Relaxed structures: P-3m1 ZrSe2(0001) on P-3m1 HfSe2(0001)

1 cell of ZrSe2(0001) on 1 of HfSe2(0001), with [1-210] along [11-20]; the film is strained by −1.1% and −1.1% in the plane and +2.2% along its normal. The learned potential PET-MAD placed the film on the substrate, for up to three pairs of terminations. DFT then relaxed up to 6 Å on each side of the interface, with the rest of the substrate held and the rest of the film rigid, and the same atoms of each slab alone.

The interface (4 Hf, 16 Se and 4 Zr atoms), relaxed in r2SCAN+rVV10:
24
Lattice="3.7548 0 0 -1.8774 3.2517 0 0 0 60.48" pbc="T T F"
Se 1.875 1.083 6.952
Hf 1.873 3.245 8.507
Se -0.002 2.17 10.058
Se 1.877 1.084 13.164
Hf 0 0 14.719
Se 0 2.168 16.274
Se 1.877 1.084 19.354
Hf 0 0 20.909
Se 0 2.168 22.464
Se 1.863 1.077 25.56
Hf 1.86 3.242 27.113
Se -0.016 2.163 28.663
Se 1.843 1.089 31.713
Zr 1.839 3.25 33.294
Se -0.035 2.175 34.87
Se 1.833 1.084 37.871
Zr 3.71 0 39.46
Se -0.044 2.168 41.05
Se 1.833 1.084 44.199
Zr 3.71 0 45.789
Se -0.044 2.168 47.379
Se 1.83 1.08 50.371
Zr 1.837 3.239 51.946
Se -0.045 2.163 53.528

The strained slab of P-3m1 ZrSe2(0001) alone (8 Se and 4 Zr atoms), relaxed in r2SCAN+rVV10:
12
Lattice="3.7548 0 0 -1.8774 3.2517 0 0 0 35.84" pbc="T T F"
Se 1.827 1.083 7.009
Zr 1.823 3.243 8.592
Se -0.051 2.17 10.172
Se 1.833 1.084 13.174
Zr 3.71 0 14.764
Se -0.044 2.168 16.353
Se 1.833 1.084 19.503
Zr 3.71 0 21.092
Se -0.044 2.168 22.682
Se 1.83 1.08 25.674
Zr 1.837 3.239 27.249
Se -0.045 2.163 28.831
